Relaxed point defects in MnMg7O8 (Fm-3m)

Each is one defect in a periodic cell, named by the atoms that it adds and removes. Nearby atoms may have rearranged, and its site needn't be the most stable one. Unless it was free, the lattice is the bulk crystal's, which may come from another functional.

One interstitial H atom (HMg14Mn2O16, net moment 1 μB), relaxed in r2SCAN+U with the lattice free:
33
Lattice="0.019 4.2545 4.2455 4.2455 -4.2545 0.019 12.7204 -8.4679 -12.7204" pbc="T T T"
O 14.854 -10.616 -10.599
O 12.728 -8.489 -10.562
Mg 12.742 -8.479 -8.487
O 14.817 -8.489 -8.473
Mg 10.618 -6.352 -8.485
O 12.749 -6.387 -8.494
O 8.434 -4.16 -6.474
O 10.616 -6.362 -6.361
Mg 12.739 -6.352 -6.363
Mg 10.632 -4.213 -6.377
H 9.423 -5.224 -5.168
O 6.351 -4.275 -4.255
Mn 8.558 -4.314 -4.304
O 8.416 -6.532 -4.161
O 10.729 -4.16 -4.18
Mg 6.403 -2.166 -4.234
O 8.502 -2.09 -4.247
Mg 6.382 -4.287 -2.127
O 8.51 -4.275 -2.096
Mg 10.631 -4.245 -2.111
Mg 4.246 -2.16 -2.125
Mg 8.489 -2.166 -2.149
O 6.388 -2.144 -2.133
Mg 6.38 -2.16 0.009
O 4.261 -2.107 -0.006
O 2.173 -0.036 -0.016
Mg 4.26 -0.042 -0.005
Mg 2.142 -0.023 2.113
O 4.27 -0.036 2.082
Mg 0.018 2.109 2.114
O 2.134 2.099 2.121
Mg 2.141 2.109 4.236
Mn 0.029 4.232 4.225
